Relaxed surfaces of InAu2Te6 (P-31m)

Miller indices refer to the conventional cell with roughly a = 7.2 Å, c = 5.5 Å. A slab's termination, or an adsorbate's site, needn't be the most stable one. Unless it was free, the lattice is the bulk crystal's, which may come from another functional.

A (0001) slab (6 Au, 3 In and 18 Te atoms), relaxed in r2SCAN:
27
Lattice="7.3346 0 0 -3.6673 6.352 0 0 0 28.0978" pbc="T T F"
Te 4.465 0.127 6.99
Te 4.93 4.159 7.099
Te 1.146 2.291 7.21
In 3.401 6.318 8.298
Au 3.455 2.093 8.621
Au -0.201 4.261 8.639
Te 2.13 4.148 10.05
Te 5.713 1.908 10.182
Te -1.503 6.148 10.299
Te 4.982 0.017 12.243
Te -2.234 4.374 12.503
Te 1.446 2.188 12.56
In -0.004 0.088 14.042
Au 3.663 2.023 14.042
Au -0.004 4.294 14.042
Te 5.881 2.188 15.525
Te 2.226 4.374 15.582
Te 2.344 0.017 15.842
Te 1.495 6.148 17.786
Te 1.613 1.908 17.903
Te -2.138 4.148 18.035
Au 0.193 4.261 19.446
Au 3.871 2.093 19.464
In -3.41 6.318 19.787
Te -1.155 2.291 20.875
Te 2.396 4.159 20.986
Te 2.861 0.127 21.095

A (3-1-21) slab (10 Au, 5 In and 30 Te atoms), relaxed in r2SCAN with the first 15 atoms held:
45
Lattice="9.0721 0 0 3.3195 12.5221 0 0 0 24.8266" pbc="T T F"
Te 9.143 9.41 10.909
Au 6.284 9.588 10.954
Te 3.426 9.714 11.088
Te 3.036 6.528 11.549
Au 9.249 6.654 11.683
Te 6.391 6.832 11.728
Te 6.073 3.522 12.297
In 3.142 3.72 12.413
Te 9.283 3.918 12.53
Te 8.966 0.608 13.098
Au 6.107 0.786 13.143
Te 3.249 0.912 13.277
Te 6.178 10.248 13.739
Au 3.32 10.374 13.873
Te 9.533 10.552 13.918
Te 3.69 11.723 7.322
Te 8.888 11.838 7.468
Au 6.291 11.671 7.642
Te 3.094 8.926 7.718
Te 6.407 8.676 8.149
In 9.331 8.988 8.098
Te 5.879 5.894 8.327
Au 3.259 5.971 8.663
Te 9.704 6.129 8.759
Te 3.541 3.094 9.382
Au 6.164 2.957 9.574
Te 8.838 2.931 9.662
In 0.022 0.047 10.167
Te 9.502 12.492 10.311
Te 6.244 12.493 10.481
Te 3.36 7.469 14.346
Te 9.174 7.47 14.516
In 6.262 7.393 14.659
Te 6.518 4.509 15.164
Au 9.193 4.484 15.253
Te 2.744 4.346 15.445
Te 5.653 1.311 16.068
Au 3.025 1.469 16.164
Te 9.478 1.546 16.5
In 9.345 10.974 16.729
Te 3.197 11.286 16.678
Te 6.51 11.036 17.108
Au 3.313 8.292 17.185
Te 9.788 8.124 17.359
Te 5.914 8.239 17.504
